Relaxed structures: I41/a BaMoO4(101) on Pna21 CdP2(100)

3 cells of BaMoO4(101) on 4 of CdP2(100), with [11-1] along [01-1]; the film is strained by +1.0% and −4.4% in the plane and +2.3% along its normal. The learned potential PET-MAD placed the film on the substrate, for up to three pairs of terminations. DFT then relaxed up to 6 Å on each side of the interface, with the rest of the substrate held and the rest of the film rigid, and the same atoms of each slab alone.

The interface (24 Ba, 32 Cd, 24 Mo, 96 O and 64 P atoms), relaxed in r2SCAN+rVV10:
240
Lattice="5.1701 5.4024 0 -10.3401 10.8047 0 0 0 53.76" pbc="T T F"
P -0.648 2.498 7.252
P -5.818 7.901 7.252
P -0.648 7.901 7.252
P -5.818 13.303 7.252
Cd -2.375 6.047 7.538
Cd 2.795 6.047 7.538
Cd -7.545 11.449 7.538
Cd -2.375 11.449 7.538
P -1.759 3.843 8.545
P 3.411 3.843 8.545
P -6.929 9.245 8.545
P -1.759 9.245 8.545
P 0.71 1.497 8.697
P -4.46 6.899 8.697
P 0.71 6.899 8.697
P -4.46 12.302 8.697
P 1.788 3.017 9.803
P -3.382 8.42 9.803
P 1.788 8.42 9.803
P -3.382 13.822 9.803
Cd 0.014 4.845 10.143
Cd -5.156 10.248 10.143
Cd 0.014 10.248 10.143
Cd -5.156 15.65 10.143
Cd -2.582 7.562 12.037
Cd 2.588 7.562 12.037
Cd -7.752 12.965 12.037
Cd -2.582 12.965 12.037
P -0.795 5.72 12.372
P 4.375 5.72 12.372
P -5.965 11.122 12.372
P -0.795 11.122 12.372
P -1.813 4.176 13.495
P 3.357 4.176 13.495
P -6.983 9.579 13.495
P -1.813 9.579 13.495
P 0.772 1.226 13.62
P -4.398 6.628 13.62
P 0.772 6.628 13.62
P -4.398 12.031 13.62
P -3.38 5.085 14.743
P 1.79 5.085 14.743
P -8.55 10.487 14.743
P -3.38 10.487 14.743
Cd 0.003 3.242 15.078
Cd -5.167 8.645 15.078
Cd 0.003 8.645 15.078
Cd -5.167 14.047 15.078
Cd -2.582 5.944 16.996
Cd 2.588 5.943 16.996
Cd -7.752 11.346 16.996
Cd -2.582 11.346 16.996
P -0.795 2.384 17.331
P -5.965 7.786 17.331
P -0.795 7.786 17.331
P -5.965 13.188 17.331
P -1.813 3.927 18.455
P 3.357 3.927 18.455
P -6.983 9.33 18.455
P -1.813 9.33 18.455
P 0.772 1.475 18.579
P -4.398 6.878 18.579
P 0.772 6.877 18.579
P -4.398 12.28 18.579
P 1.79 3.019 19.703
P -3.38 8.421 19.703
P 1.79 8.421 19.703
P -3.38 13.823 19.703
Cd 0.003 4.861 20.038
Cd -5.167 10.264 20.038
Cd 0.003 10.264 20.038
Cd -5.167 15.666 20.038
Cd 2.528 7.449 21.947
Cd -2.61 7.549 21.948
Cd -7.758 12.969 21.96
Cd -2.598 13.088 22.006
P -0.893 5.66 22.248
P -0.789 11.245 22.216
P 4.317 5.598 22.33
P -5.987 11.132 22.314
P -1.795 9.635 23.253
P -1.991 4.156 23.372
P 0.754 1.175 23.489
P 0.687 6.534 23.518
P -4.415 12.081 23.539
P 3.25 4.138 23.556
P -4.442 6.712 23.575
P -6.996 9.649 23.554
P -3.216 10.609 24.56
Cd 0.023 3.269 24.675
P -3.398 5.215 24.691
P 1.757 5.208 24.847
Cd 0.047 8.662 24.793
P -8.438 10.732 24.854
Cd -4.97 14.243 24.926
Cd -4.998 8.838 24.995
O -0.156 2.052 26.988
O 3.633 4.883 27.125
O 0.223 8.334 27.055
O -4.868 9.843 27.185
Ba -7.819 13.34 27.154
Ba -2.331 4.205 27.42
Ba -2.56 11.504 27.401
O -7.379 8.614 27.574
O -2.111 6.76 27.663
O -5.068 13.624 27.806
O 0.308 4.997 28.044
Mo 4.112 6.29 28.036
O -5.18 6.743 28.095
Mo -0.974 7.899 28.317
Mo -6.224 9.685 28.322
O 2.694 7.218 28.526
O -7.045 11.255 28.52
O -1.899 9.369 28.679
O -4.021 4.54 29.424
O -0.254 0.347 29.519
O 1.31 2.86 29.47
O -4.09 11.707 29.539
Mo -4.767 13.343 29.523
Mo 0.54 4.436 29.679
Mo -4.73 6.148 29.675
O -0.361 7.274 29.872
O -5.717 9.129 29.939
O -3.581 14.394 30.324
O -1.075 4.245 30.423
O -3.534 7.155 30.522
O -6.275 13.395 30.464
O 1.643 5.4 30.685
O -1.036 11.435 30.662
Ba -8.303 11.585 30.915
Ba 2.004 7.989 31.001
Ba -3.184 9.754 30.998
Ba 3.533 4.482 32.268
Ba -1.637 6.283 32.268
Ba -6.807 8.084 32.268
O 1.301 2.899 32.523
O -3.87 4.7 32.523
O -3.87 11.903 32.523
O -1.269 1.67 32.781
O -1.269 8.873 32.781
O -6.439 10.674 32.781
O 0.893 7.01 33.261
O -4.277 8.811 33.261
O -9.447 10.612 33.261
Mo -0.1 2.728 33.591
Mo -0.1 9.931 33.591
Mo -5.27 11.732 33.591
O -0.858 4.306 33.842
O -0.858 11.509 33.842
O -6.028 13.309 33.842
O 2.115 4.846 34.626
O -3.055 6.647 34.626
O -3.055 13.85 34.626
Mo 1.361 6.425 34.872
Mo -3.809 8.226 34.872
Mo -8.979 10.027 34.872
O 0.368 2.136 35.199
O 0.368 9.339 35.199
O -4.802 11.14 35.199
O 2.536 7.483 35.675
O -2.634 9.284 35.675
O -7.804 11.085 35.675
O -0.042 6.258 35.939
O -5.212 8.058 35.939
O -5.212 15.261 35.939
Ba -2.273 4.67 36.197
Ba -2.273 11.874 36.197
Ba -7.443 13.674 36.197
Ba -0.79 1.145 37.498
Ba -0.79 8.348 37.498
Ba -5.96 10.149 37.498
O 2.147 4.964 37.752
O -3.023 6.765 37.752
O -8.193 8.566 37.752
O -0.422 3.735 38.011
O -0.422 10.938 38.011
O -5.592 12.739 38.011
O 1.74 1.872 38.49
O -3.43 3.673 38.49
O -3.43 10.876 38.49
Mo 0.747 4.793 38.821
Mo -4.423 6.594 38.821
Mo -4.423 13.797 38.821
O -0.011 6.37 39.071
O -5.181 8.171 39.071
O -5.181 15.374 39.071
O 2.962 6.911 39.855
O -2.208 8.712 39.855
O -7.378 10.513 39.855
Mo 2.208 8.49 40.102
Mo -2.963 10.291 40.102
Mo -8.133 12.092 40.102
O 1.215 4.201 40.429
O -3.955 6.001 40.429
O -3.955 13.205 40.429
O -1.787 4.146 40.905
O -1.787 11.349 40.905
O -6.957 13.149 40.905
O 0.805 1.119 41.168
O 0.805 8.322 41.168
O -4.365 10.123 41.168
Ba 3.744 4.935 41.426
Ba -1.426 6.735 41.426
Ba -6.596 8.536 41.426
Ba 0.098 3.26 42.729
Ba 0.098 10.463 42.729
Ba -5.072 12.263 42.729
O 3.101 7.008 43.008
O -2.069 8.809 43.008
O -7.239 10.61 43.008
O 0.464 5.842 43.253
O -4.706 7.643 43.253
O -4.706 14.846 43.253
O 2.563 3.94 43.859
O -2.607 5.741 43.859
O -2.607 12.944 43.859
Mo 1.662 6.888 44.037
Mo -3.508 8.689 44.037
Mo -8.678 10.49 44.037
O 0.874 1.265 44.239
O 0.874 8.468 44.239
O -4.296 10.269 44.239
O -1.161 3.607 45.145
O -1.161 10.81 45.145
O -6.331 12.611 45.145
Mo 3.119 3.327 45.441
Mo -2.05 5.128 45.441
Mo -2.05 12.331 45.441
O 2.139 6.431 45.663
O -3.032 8.232 45.663
O -8.202 10.033 45.663
O 4.232 4.44 46.22
O -0.937 6.24 46.22
O -6.108 8.041 46.22
Ba -0.44 1.528 46.454
O 1.8 2.951 46.54
O -3.37 4.752 46.54
Ba -0.44 8.731 46.454
Ba -5.61 10.532 46.454
O -3.37 11.955 46.54

The strained slab of I41/a BaMoO4(101) alone (24 Ba, 24 Mo and 96 O atoms), relaxed in r2SCAN+rVV10:
144
Lattice="5.1701 5.4024 0 -10.3401 10.8047 0 0 0 33.6" pbc="T T F"
O 0.267 1.086 7.14
O 0.271 8.291 7.145
O -4.902 10.091 7.144
Ba -2.659 4.303 7.26
Ba -2.66 11.505 7.258
Ba -7.829 13.301 7.256
O 3.017 4.989 7.462
O -2.151 6.797 7.463
O -7.322 8.594 7.464
O -0.061 4.789 8.021
O -5.23 6.589 8.02
O -5.231 13.789 8.02
Mo 4.124 6.102 8.25
Mo -1.044 7.907 8.252
Mo -6.215 9.706 8.253
O -1.941 2.214 8.559
O -1.939 9.422 8.562
O -7.11 11.22 8.564
O 1.183 2.751 9.454
O -3.991 4.552 9.457
O -3.99 11.754 9.456
Mo 0.403 4.335 9.651
Mo -4.77 6.138 9.652
Mo -4.768 13.34 9.651
O 4.68 5.473 9.823
O -0.491 7.277 9.827
O -5.659 9.075 9.826
O 1.611 5.379 10.424
O -3.559 7.179 10.424
O -3.556 14.382 10.421
O -1.044 4.218 10.673
O -1.047 11.425 10.673
O -6.213 13.225 10.675
Ba 1.967 7.961 10.961
Ba -3.202 9.761 10.961
Ba -8.371 11.563 10.961
Ba 3.489 4.489 12.253
Ba -1.681 6.29 12.253
Ba -6.851 8.091 12.253
O 1.256 2.906 12.507
O -3.914 4.707 12.507
O -3.914 11.91 12.507
O -1.313 1.677 12.766
O -1.313 8.88 12.766
O -6.484 10.681 12.766
O 0.849 7.017 13.245
O -4.321 8.818 13.245
O -9.491 10.618 13.245
Mo -0.145 2.735 13.576
Mo -0.145 9.938 13.576
Mo -5.315 11.739 13.576
O -0.902 4.312 13.826
O -0.902 11.515 13.826
O -6.072 13.316 13.826
O 2.071 4.853 14.61
O -3.099 6.654 14.61
O -3.099 13.857 14.61
Mo 1.316 6.432 14.857
Mo -3.854 8.233 14.857
Mo -9.024 10.034 14.857
O 0.324 2.142 15.184
O 0.324 9.345 15.184
O -4.846 11.146 15.184
O 2.491 7.49 15.66
O -2.679 9.29 15.66
O -7.849 11.091 15.66
O -0.086 6.264 15.923
O -5.256 8.065 15.923
O -5.256 15.268 15.923
Ba -2.317 4.677 16.181
Ba -2.317 11.88 16.181
Ba -7.487 13.681 16.181
Ba -0.834 1.151 17.482
Ba -0.834 8.355 17.482
Ba -6.004 10.155 17.482
O 2.103 4.971 17.737
O -3.067 6.772 17.737
O -3.067 13.975 17.737
O -0.467 3.742 17.995
O -0.467 10.945 17.995
O -5.637 12.746 17.995
O 1.696 1.878 18.475
O -3.474 3.679 18.475
O -3.474 10.883 18.475
Mo 0.702 4.8 18.805
Mo -4.468 6.601 18.805
Mo -4.468 13.804 18.805
O -0.055 6.377 19.056
O -5.225 8.178 19.056
O -5.225 15.381 19.056
O 2.918 6.918 19.84
O -2.252 8.719 19.84
O -7.422 10.52 19.84
Mo 2.163 8.497 20.086
Mo -3.007 10.298 20.086
Mo -8.177 12.099 20.086
O 1.171 4.207 20.413
O -3.999 6.008 20.413
O -3.999 13.211 20.413
O -1.832 4.152 20.889
O -1.832 11.355 20.889
O -7.002 13.156 20.889
O 0.761 1.126 21.153
O 0.761 8.329 21.153
O -4.409 10.13 21.153
Ba 3.7 4.941 21.411
Ba -1.47 6.742 21.411
Ba -6.64 8.543 21.411
Ba 0.053 3.266 22.714
Ba 0.053 10.469 22.714
Ba -5.117 12.27 22.714
O 3.056 7.015 22.993
O -2.114 8.816 22.993
O -7.284 10.616 22.993
O 0.42 5.849 23.237
O -4.75 7.65 23.237
O -4.75 14.853 23.237
O 2.519 3.947 23.844
O -2.651 5.748 23.844
O -2.651 12.951 23.844
Mo 1.618 6.895 24.022
Mo -3.552 8.696 24.022
Mo -8.722 10.496 24.022
O 0.83 1.272 24.224
O 0.83 8.475 24.224
O -4.34 10.276 24.224
O -1.206 3.613 25.13
O -1.206 10.816 25.13
O -6.376 12.617 25.13
Mo 3.075 3.334 25.425
Mo -2.095 5.135 25.425
Mo -2.095 12.338 25.425
O 2.094 6.438 25.647
O -3.076 8.239 25.647
O -8.246 10.04 25.647
O 4.188 4.446 26.205
O -0.982 6.247 26.205
O -6.152 8.048 26.205
Ba -0.484 1.535 26.438
Ba -0.484 8.738 26.438
Ba -5.654 10.539 26.438
O 1.756 2.958 26.525
O -3.414 4.758 26.525
O -3.414 11.961 26.525
